Relaxed structures from a DFT study of gaseous NbFCl3; name: trichlorofluoroniobium

They can include metastable forms and fragments. An ion may have rearranged or come apart. Learned potentials proposed many of the starting structures.

The neutral form of NbFCl3 (3 Cl, 1 F and 1 Nb atoms, doublet), relaxed in ωB97X-D3(BJ):
5
pbc="F F F"
Nb -0.028 -0.133 -0.043
F 0.576 -1.74 -0.725
Cl -2.201 0.291 0.447
Cl 0.555 1.428 -1.585
Cl 1.099 0.154 1.906

The cation of NbFCl3 (3 Cl, 1 F and 1 Nb atoms, charge +1, singlet), relaxed in ωB97X-D3(BJ):
5
pbc="F F F"
Nb 0.014 -0.081 -0.03
F 0.276 -1.743 -0.656
Cl -2.104 0.214 0.419
Cl 0.634 1.388 -1.525
Cl 1.181 0.223 1.793

The anion of NbFCl3 (3 Cl, 1 F and 1 Nb atoms, charge -1, triplet), relaxed in ωB97X-D3(BJ):
5
pbc="F F F"
Nb 0.057 -0.018 -0.13
F 0.793 -0.265 -1.895
Cl 0.447 -1.914 1.269
Cl 1.01 1.883 0.956
Cl -2.308 0.313 -0.2
